Relaxed structures from a DFT study of one added water molecule (whole or as two hydroxyls) in amorphous In-Ga-Zn oxide (In:Ga:Zn = 3:1:1)

They can include metastable forms and reference structures, such as a clean host or a free molecule. Learned potentials proposed many of the starting structures, and made any amorphous part.

A periodic cell (Ga14H2In42O99Zn14), relaxed in r2SCAN:
171
Lattice="12.9995 0 0 0 12.9995 0 0 0 12.9995" pbc="T T T"
O 2.434 2.435 0.161
O 12.512 2.359 0.162
O 5.095 5.557 0.167
Ga 8.063 11.047 0.156
In 0.873 4.037 0.385
O 8.094 6.669 0.436
In 1.709 11.34 0.369
In 9.104 4.588 0.548
O 9.777 2.596 0.746
O 8.697 9.373 0.67
O 9.045 12.435 0.69
Zn 3.811 1.194 0.915
Zn 6.892 8.46 0.89
In 12.755 8.904 0.852
O 3.604 10.42 1.011
Ga 5.248 11.301 1.039
In 5.678 3.825 1.094
O 11.37 10.777 1.121
O 2.475 4.868 1.392
O 0.278 6.952 1.454
O 10.96 7.917 1.597
O 0.978 0.045 1.716
Zn 4.84 6.617 1.817
O 4.84 12.874 1.823
In 11.469 2.431 1.946
O 3.143 7.725 1.88
O 6.629 10.46 1.915
O 7.5 4.245 1.983
O 0.91 10.247 2.013
O 12.512 4.427 2.063
Ga 1.849 6.408 2.146
Ga 11.621 6.204 2.25
O 4.526 2.499 2.278
O 9.932 5.366 2.346
Ga 9.083 0.028 2.392
In 9.991 9.658 2.44
O 6.424 7.507 2.591
In 12.342 11.921 2.628
O 10.859 0.514 2.69
In 8.231 6.449 2.879
In 2.78 9.722 2.921
O 7.747 1.168 2.958
O 4.828 5.097 3.024
In 3.107 3.867 3.206
In 5.588 1 3.476
O 9.009 11.399 3.463
In 8.054 3.188 3.619
In 1.805 0.54 3.658
O 1.453 2.643 3.7
O 9.167 8.188 3.729
O 1.626 5.636 3.834
O 11.216 2.998 3.933
O 11.64 10.319 3.938
In 7.017 10.821 3.936
O 11.844 6.512 4.109
O 2.42 11.5 4.09
In 0.001 4.12 4.197
O 4.406 9.452 4.193
Zn 5.91 8.141 4.336
O 1.528 8.785 4.436
O 3.687 0.923 4.597
O 7.691 5.231 4.593
O 0.078 12.71 4.571
O 6.201 2.803 4.701
O 5.812 12.272 4.657
In 5.536 4.956 4.999
Zn 10.346 11.312 5.05
In 0.63 6.996 5.117
Ga 10.56 1.918 5.249
In 10.633 7.945 5.235
In 0.688 10.57 5.297
O 8.868 2.601 5.43
O 3.547 4.069 5.385
O 6.962 9.4 5.399
In 3.928 11.846 5.545
O 5.117 6.915 5.65
In 3.35 8.532 5.767
O 10.308 0.135 5.853
O 0.179 4.859 6.227
Zn 8.776 5.046 6.234
O 9.92 9.792 6.194
In 3.347 2.162 6.258
Ga 7.015 2.376 6.335
O 11.943 2.241 6.447
O 12.362 8.047 6.487
H 5.706 9.509 6.489
O 2.17 7.033 6.573
O 9.317 6.959 6.591
Zn 8.274 8.744 6.609
O 2.495 10.328 6.582
In 12.787 0.311 6.652
O 1.913 0.64 6.696
O 12.456 11.237 6.856
O 7.397 0.717 7.041
In 2.614 5.058 7.103
O 4.95 9.246 7.085
O 5.208 2.225 7.247
Ga 9.146 0.283 7.308
Ga 11.956 3.914 7.313
O 7.372 3.963 7.274
O 10.182 4.384 7.459
O 4.479 12.098 7.536
O 4.611 5.262 7.813
In 5.27 7.196 7.88
O 2.357 3.105 7.995
In 10.934 10.419 8.027
O 7.262 7.816 8.13
In 0.08 7.145 8.203
In 5.682 0.545 8.43
O 9.416 11.84 8.396
Zn 5.635 3.845 8.479
In 3.486 10.409 8.474
O 9.627 1.503 8.659
In 9.529 6.87 8.724
O 12.81 0.571 8.793
In 2.028 0.972 8.77
H 7.085 8.557 8.758
O 9.647 8.992 8.819
In 8.79 3.434 8.92
O 1.605 5.831 8.865
O 12.456 3.62 9.063
O 3.988 8.307 9.209
O 11.489 6.481 9.358
O 0.99 8.59 9.358
O 2.072 11.871 9.392
Zn 11.504 1.809 9.519
O 6.722 2.749 9.639
O 4.035 0.944 9.811
O 8.648 5.318 9.759
O 6.843 12.553 9.813
In 1.45 3.991 9.863
Zn 2.412 7.381 9.877
Zn 0.218 11.947 9.878
O 11.81 10.693 9.981
O 6.867 9.572 10.078
In 8.904 12.866 10.186
Ga 8.697 9.432 10.317
O 4.369 10.717 10.444
O 5.676 6.417 10.453
O 1.573 1.95 10.615
O 10.385 3.057 10.724
O 3.528 4.259 10.656
In 11.477 4.88 10.745
Zn 5.337 8.408 10.7
Ga 6.118 11.148 10.684
Zn 12.937 9.157 10.773
Zn 3.37 12.3 10.801
O 8.801 7.726 10.974
O 10.743 0.329 11.277
In 3.621 2.332 11.344
In 7.485 6.061 11.385
O 9.037 10.942 11.361
Ga 6.914 2.521 11.452
O 0.421 4.762 11.526
Ga 4.288 5.688 11.522
O 8.258 1.318 11.585
O 2.963 6.947 11.656
O 0.202 12.117 11.994
Ga 9.976 1.832 12.098
O 11.546 8.997 12.079
In 11.139 11.325 12.061
O 7.484 4.109 12.218
O 10.563 5.658 12.445
O 1.389 9.413 12.393
In 0.93 1.032 12.525
O 5.384 2.312 12.506
O 6.349 11.421 12.501
O 2.901 12.894 12.529
O 5.38 8.539 12.645
In 9.94 7.682 12.738
In 3.295 8.576 12.875

A periodic cell (Ga14H2In42O99Zn14), relaxed in HSE06:
171
Lattice="12.9995 0 0 0 12.9995 0 0 0 12.9995" pbc="T T T"
O 2.458 2.428 0.138
Ga 8.086 11.046 0.13
O 12.564 2.33 0.212
O 5.054 5.528 0.187
In 0.871 4.016 0.389
O 8.097 6.672 0.434
In 1.699 11.337 0.389
In 9.098 4.6 0.552
O 9.811 2.624 0.717
O 8.69 9.385 0.689
O 9.008 12.448 0.701
Zn 3.845 1.188 0.885
Zn 6.872 8.476 0.916
In 12.742 8.908 0.856
O 3.583 10.415 1.035
Ga 5.24 11.272 1.047
In 5.671 3.816 1.097
O 11.366 10.795 1.109
O 2.442 4.846 1.413
O 0.263 6.96 1.457
O 10.954 7.928 1.594
O 0.983 0.022 1.741
Zn 4.829 6.61 1.822
O 4.869 12.869 1.799
In 11.46 2.427 1.945
O 3.116 7.706 1.876
O 6.574 10.404 1.949
O 7.498 4.198 1.961
O 0.898 10.234 2.017
O 12.505 4.429 2.067
Ga 1.823 6.393 2.147
O 4.53 2.49 2.276
O 9.93 5.381 2.338
Ga 11.619 6.216 2.264
Ga 9.066 0.016 2.402
In 9.995 9.661 2.446
O 6.431 7.47 2.599
In 12.327 11.932 2.623
O 10.843 0.511 2.682
In 8.249 6.462 2.886
In 2.746 9.704 2.932
O 7.729 1.152 2.965
O 4.819 5.08 3.023
In 3.116 3.858 3.209
In 5.576 0.983 3.464
O 8.98 11.387 3.461
In 8.027 3.166 3.608
In 1.807 0.532 3.659
O 1.484 2.635 3.708
O 9.191 8.184 3.737
O 1.608 5.638 3.836
O 11.266 2.955 3.936
O 11.616 10.358 3.912
In 6.999 10.819 3.93
O 11.841 6.557 4.108
O 2.436 11.495 4.101
In 0.026 4.1 4.177
O 4.355 9.36 4.174
Zn 5.887 8.115 4.338
O 1.479 8.808 4.475
O 3.679 0.927 4.605
O 7.707 5.207 4.561
O 5.778 12.254 4.636
O 0.098 12.707 4.585
O 6.195 2.789 4.698
In 5.56 4.943 4.965
In 0.623 6.979 5.138
Zn 10.324 11.304 5.051
Ga 10.558 1.902 5.244
In 10.63 7.925 5.259
In 0.696 10.604 5.302
O 8.867 2.586 5.395
O 3.572 4.076 5.398
O 6.947 9.399 5.376
In 3.914 11.885 5.562
O 5.187 6.863 5.673
O 10.276 0.127 5.846
In 3.309 8.564 5.779
O 0.146 4.831 6.185
Zn 8.774 5.042 6.222
O 9.934 9.777 6.208
In 3.355 2.179 6.26
Ga 7.017 2.363 6.324
H 5.693 9.497 6.437
O 11.916 2.204 6.471
O 2.207 7.011 6.534
O 12.347 7.973 6.52
O 9.299 6.956 6.601
Zn 8.264 8.753 6.59
O 2.499 10.362 6.598
In 12.811 0.313 6.662
O 1.926 0.666 6.715
O 12.449 11.245 6.853
O 7.396 0.716 7.045
O 4.939 9.248 7.037
In 2.669 5.072 7.123
O 5.21 2.218 7.248
O 7.373 3.95 7.248
Ga 9.144 0.287 7.313
Ga 11.952 3.901 7.291
O 10.178 4.356 7.435
O 4.502 12.107 7.534
In 5.286 7.221 7.847
O 4.607 5.303 7.904
O 2.375 3.125 7.994
In 10.933 10.435 8.038
O 7.255 7.864 8.133
In 0.047 7.124 8.247
In 5.688 0.55 8.438
O 9.426 11.853 8.406
Zn 5.657 3.854 8.453
In 3.518 10.437 8.47
O 9.616 1.509 8.661
In 9.524 6.887 8.723
O 12.827 0.581 8.79
In 2.039 0.99 8.777
O 1.597 5.834 8.845
H 7.078 8.594 8.767
O 9.678 8.995 8.842
In 8.792 3.446 8.898
O 12.464 3.631 9.042
O 4.017 8.335 9.186
O 11.459 6.449 9.365
O 0.968 8.559 9.371
O 2.088 11.893 9.384
Zn 11.506 1.829 9.484
O 6.745 2.772 9.633
O 8.622 5.333 9.713
O 4.044 0.969 9.815
Zn 2.44 7.395 9.839
O 6.852 12.558 9.816
In 1.444 4.003 9.855
Zn 0.233 11.966 9.881
O 11.831 10.702 9.982
O 6.88 9.579 10.095
In 8.907 12.875 10.188
Ga 8.707 9.431 10.323
O 4.389 10.753 10.423
O 5.696 6.429 10.506
O 1.585 1.963 10.608
O 10.4 3.058 10.712
O 3.498 4.287 10.676
Zn 5.344 8.404 10.715
Ga 6.133 11.154 10.692
In 11.474 4.874 10.758
Zn 12.95 9.169 10.795
Zn 3.376 12.321 10.799
O 8.812 7.732 10.983
O 10.726 0.319 11.288
In 3.628 2.368 11.328
Ga 6.927 2.545 11.442
In 7.517 6.062 11.374
O 9.052 10.943 11.361
O 0.408 4.727 11.53
Ga 4.291 5.704 11.532
O 8.258 1.33 11.574
O 2.987 6.984 11.629
O 0.212 12.129 12.002
Ga 9.97 1.838 12.08
O 11.542 9.001 12.09
In 11.159 11.327 12.053
O 7.511 4.126 12.198
O 10.533 5.664 12.423
O 1.383 9.42 12.412
In 0.963 1.029 12.517
O 5.391 2.34 12.485
O 6.358 11.391 12.514
O 2.891 12.871 12.538
In 9.935 7.684 12.749
O 5.35 8.551 12.665
In 3.276 8.573 12.895

A periodic cell (Ga14H2In42O99Zn14), relaxed in r2SCAN:
171
Lattice="12.9995 0 0 0 12.9995 0 0 0 12.9995" pbc="T T T"
Ga 7.949 11.01 0.149
O 12.517 2.373 0.186
O 2.431 2.462 0.159
O 5.086 5.546 0.201
In 0.839 4.08 0.373
O 8.111 6.633 0.387
In 1.699 11.35 0.397
In 9.129 4.604 0.563
O 8.642 9.34 0.624
O 9.762 2.592 0.723
Zn 6.925 8.284 0.748
O 9.034 12.345 0.655
Zn 3.78 1.24 0.945
In 12.753 8.904 0.853
In 5.742 3.808 1.057
O 3.598 10.422 1.061
Ga 5.214 11.348 1.078
O 11.357 10.753 1.189
O 2.475 4.886 1.363
O 0.286 6.95 1.422
O 10.946 7.919 1.546
O 0.994 0.02 1.747
Zn 4.827 6.598 1.85
In 11.441 2.412 1.941
O 3.159 7.741 1.872
O 6.673 10.609 1.913
O 4.721 12.882 1.896
O 7.522 4.254 2.014
O 0.902 10.234 2.03
O 12.498 4.434 2.072
Ga 1.858 6.426 2.131
Ga 11.626 6.23 2.244
Ga 9.064 0.013 2.336
O 4.571 2.536 2.28
O 9.94 5.386 2.366
In 9.916 9.65 2.36
O 6.446 7.516 2.54
O 10.833 0.486 2.621
In 12.35 11.9 2.7
O 7.709 1.13 2.928
In 8.245 6.453 2.93
In 2.759 9.732 2.968
O 4.832 5.15 3.122
In 3.138 3.903 3.193
In 5.555 0.987 3.515
O 9.05 11.4 3.459
In 8.006 3.157 3.641
In 1.778 0.514 3.7
O 1.529 2.638 3.718
O 9.175 8.225 3.694
O 1.642 5.596 3.797
O 11.212 2.974 3.926
In 7.046 10.883 3.944
O 11.878 6.656 4.063
O 11.724 10.269 4.067
In 0.03 4.048 4.165
Zn 5.905 8.188 4.243
O 4.416 9.541 4.246
O 2.252 11.434 4.256
O 1.641 8.656 4.43
O 12.948 12.935 4.525
O 3.665 0.86 4.631
O 7.648 5.25 4.632
O 6.173 2.777 4.733
O 5.788 12.258 4.727
Zn 10.347 11.334 5.049
In 5.513 4.993 5.113
In 0.66 6.905 5.115
In 10.74 8.123 5.147
Ga 10.57 1.901 5.255
O 7.073 9.357 5.326
O 8.849 2.527 5.412
O 3.538 4.077 5.414
In 0.604 10.263 5.448
In 3.872 11.767 5.582
O 5.111 7.038 5.655
In 3.43 8.457 5.808
O 10.308 0.127 5.891
O 0.131 4.886 6.149
In 3.318 2.168 6.247
Zn 8.795 5.137 6.219
H 6.098 9.469 6.216
O 9.911 9.84 6.211
Ga 7.012 2.339 6.349
O 12.553 8.273 6.416
O 11.947 2.263 6.451
O 9.591 6.961 6.467
In 12.798 0.31 6.616
O 2.155 7.005 6.615
O 1.944 0.613 6.742
Zn 8.338 8.65 6.657
O 2.48 10.13 6.686
O 12.495 11.254 6.911
O 5.31 9.369 6.968
O 7.361 0.67 7.05
In 2.687 5.075 7.168
Ga 9.125 0.284 7.327
O 5.174 2.154 7.273
O 7.374 3.944 7.25
Ga 11.935 3.963 7.265
O 10.153 4.375 7.422
H 5.213 10.271 7.384
O 4.488 11.782 7.599
O 4.744 5.267 7.669
In 5.543 7.191 7.915
O 2.336 3.141 8.009
O 7.519 7.485 8.009
In 10.909 10.471 8.054
In 0.195 7.317 8.18
In 5.594 0.398 8.36
O 9.355 11.844 8.425
Zn 5.64 3.811 8.456
In 9.555 6.887 8.63
O 9.593 1.511 8.658
In 2.998 10.25 8.711
O 12.765 0.644 8.768
In 1.964 1.025 8.793
O 9.658 9.01 8.805
In 8.785 3.443 8.885
O 1.614 5.877 8.893
O 12.429 3.705 9.022
O 4.071 8.262 9.046
O 11.574 6.599 9.261
O 1.228 8.762 9.352
Zn 11.469 1.883 9.459
O 1.927 11.932 9.474
O 6.766 2.858 9.663
O 3.982 0.933 9.775
Zn 2.541 7.326 9.835
In 1.395 4.031 9.885
O 8.961 5.277 9.855
O 6.716 12.554 9.86
O 6.738 9.615 10.016
O 11.82 10.702 9.988
Zn 0.057 12.13 9.988
Ga 8.543 9.415 10.188
In 8.812 12.818 10.222
O 5.723 6.347 10.436
O 4.182 10.645 10.529
O 1.537 1.986 10.637
O 3.514 4.281 10.646
Zn 5.395 8.337 10.635
O 10.444 3.023 10.736
In 11.393 4.949 10.661
Ga 5.957 11.12 10.692
Zn 0.052 9.302 10.781
Zn 3.322 12.332 10.808
O 8.742 7.758 10.954
O 10.685 0.26 11.287
In 3.599 2.344 11.329
In 7.576 6.008 11.312
O 8.944 10.889 11.329
Ga 6.914 2.52 11.449
O 0.349 4.8 11.517
Ga 4.325 5.671 11.543
O 8.244 1.312 11.591
O 3.048 6.989 11.627
Ga 9.984 1.81 12.077
O 11.588 9.032 12.062
In 11.037 11.289 12.111
O 0.138 12.133 12.065
O 7.472 4.1 12.255
O 10.572 5.68 12.432
O 1.415 9.438 12.389
O 5.37 2.306 12.479
O 6.244 11.448 12.498
O 2.879 12.91 12.549
In 0.926 1.039 12.578
O 5.404 8.532 12.585
In 9.952 7.708 12.665
In 3.338 8.617 12.869

A periodic cell (Ga14H2In42O99Zn14), relaxed in HSE06:
171
Lattice="12.9995 0 0 0 12.9995 0 0 0 12.9995" pbc="T T T"
O 2.458 2.455 0.125
O 12.574 2.352 0.237
O 5.05 5.514 0.232
Ga 7.929 11.001 0.167
In 0.835 4.069 0.374
O 8.104 6.625 0.354
In 1.693 11.345 0.418
In 9.124 4.622 0.574
O 8.627 9.333 0.63
O 9.796 2.627 0.687
Zn 6.92 8.248 0.743
O 9.014 12.332 0.659
Zn 3.805 1.252 0.919
In 12.745 8.906 0.86
In 5.78 3.782 1.002
O 3.587 10.415 1.1
Ga 5.202 11.341 1.087
O 11.353 10.757 1.208
O 2.442 4.87 1.378
O 0.278 6.965 1.437
O 10.939 7.92 1.53
O 1.009 12.991 1.776
In 11.432 2.406 1.934
Zn 4.827 6.577 1.873
O 3.145 7.725 1.892
O 6.672 10.63 1.922
O 4.726 12.893 1.877
O 7.519 4.235 2.009
O 0.895 10.219 2.032
O 12.481 4.448 2.07
Ga 1.839 6.414 2.143
Ga 9.067 0.003 2.331
O 4.606 2.557 2.258
Ga 11.621 6.244 2.262
In 9.91 9.642 2.344
O 9.922 5.418 2.366
O 10.832 0.483 2.591
O 6.453 7.506 2.558
In 12.351 11.908 2.717
O 7.706 1.116 2.917
In 8.248 6.468 2.975
In 2.72 9.72 2.991
In 3.161 3.9 3.187
O 4.797 5.178 3.183
In 5.546 0.982 3.496
O 9.072 11.389 3.452
In 7.96 3.139 3.632
In 1.774 0.51 3.717
O 1.571 2.634 3.702
O 9.204 8.232 3.698
O 1.625 5.586 3.8
O 11.263 2.933 3.92
In 7.083 10.905 3.936
In 0.061 4.017 4.134
O 11.876 6.711 4.062
O 11.772 10.302 4.095
Zn 5.881 8.222 4.246
O 4.368 9.555 4.274
O 2.222 11.422 4.293
O 1.625 8.636 4.455
O 12.935 12.997 4.522
O 3.662 0.841 4.631
O 7.621 5.251 4.634
O 6.162 2.752 4.729
O 5.792 12.253 4.686
In 5.5 5.017 5.135
In 0.647 6.872 5.131
Zn 10.368 11.327 5.06
Ga 10.569 1.89 5.245
In 10.742 8.12 5.173
O 7.075 9.38 5.296
O 8.851 2.528 5.369
O 3.552 4.067 5.438
In 0.597 10.231 5.481
In 3.9 11.73 5.529
O 5.103 7.066 5.671
In 3.399 8.436 5.814
O 10.274 0.126 5.88
O 0.084 4.859 6.096
In 3.334 2.162 6.244
Zn 8.793 5.131 6.207
H 6.074 9.499 6.237
O 9.93 9.831 6.224
Ga 7.015 2.32 6.332
O 12.559 8.238 6.443
O 11.908 2.234 6.48
O 9.578 6.962 6.472
In 12.81 0.313 6.614
O 2.158 6.959 6.6
Zn 8.327 8.663 6.636
O 2.468 10.087 6.712
O 1.928 0.669 6.751
O 12.482 11.262 6.908
O 7.361 0.662 7.044
O 5.323 9.407 6.972
O 7.379 3.92 7.225
Ga 11.924 3.954 7.241
In 2.732 5.072 7.197
Ga 9.124 0.289 7.332
O 5.178 2.133 7.274
O 10.147 4.362 7.401
H 5.205 10.315 7.363
O 4.481 11.79 7.545
O 4.782 5.288 7.661
In 5.55 7.221 7.906
O 2.363 3.159 8.025
O 7.516 7.513 8.007
In 10.908 10.485 8.072
In 0.192 7.308 8.208
In 5.588 0.372 8.34
Zn 5.66 3.801 8.422
O 9.367 11.859 8.436
In 9.552 6.911 8.628
O 9.584 1.521 8.654
In 2.996 10.256 8.709
O 12.774 0.646 8.765
In 1.963 1.033 8.793
O 9.668 9.023 8.819
In 8.789 3.451 8.855
O 1.619 5.88 8.896
O 12.435 3.722 8.997
O 4.084 8.262 9.039
O 11.563 6.588 9.257
Zn 11.472 1.904 9.411
O 1.221 8.749 9.366
O 1.926 11.937 9.461
O 6.795 2.898 9.656
O 3.982 0.938 9.764
O 8.948 5.284 9.814
Zn 2.552 7.333 9.839
O 6.719 12.547 9.841
In 1.388 4.035 9.88
O 11.83 10.707 9.994
Zn 0.056 12.145 9.998
O 6.747 9.606 10.055
Ga 8.55 9.413 10.202
In 8.814 12.805 10.234
O 5.738 6.348 10.482
O 4.195 10.675 10.481
O 1.545 1.989 10.628
O 10.466 3.027 10.719
O 3.504 4.3 10.66
In 11.395 4.949 10.655
Zn 5.392 8.331 10.661
Ga 5.966 11.121 10.692
Zn 0.058 9.318 10.8
Zn 3.314 12.341 10.8
O 8.762 7.753 10.95
O 10.669 0.248 11.305
In 3.603 2.362 11.297
In 7.606 5.997 11.292
O 8.947 10.886 11.337
Ga 6.928 2.529 11.425
O 0.337 4.77 11.517
O 8.249 1.317 11.571
Ga 4.329 5.678 11.562
O 3.072 7.011 11.629
Ga 9.982 1.822 12.05
O 11.585 9.047 12.08
In 11.036 11.294 12.128
O 0.138 12.14 12.082
O 7.472 4.099 12.259
O 5.376 2.306 12.436
O 10.538 5.68 12.399
O 1.42 9.44 12.413
O 6.23 11.433 12.502
In 0.956 1.032 12.577
O 5.376 8.537 12.614
O 2.867 12.881 12.552
In 9.952 7.704 12.661
In 3.322 8.605 12.912
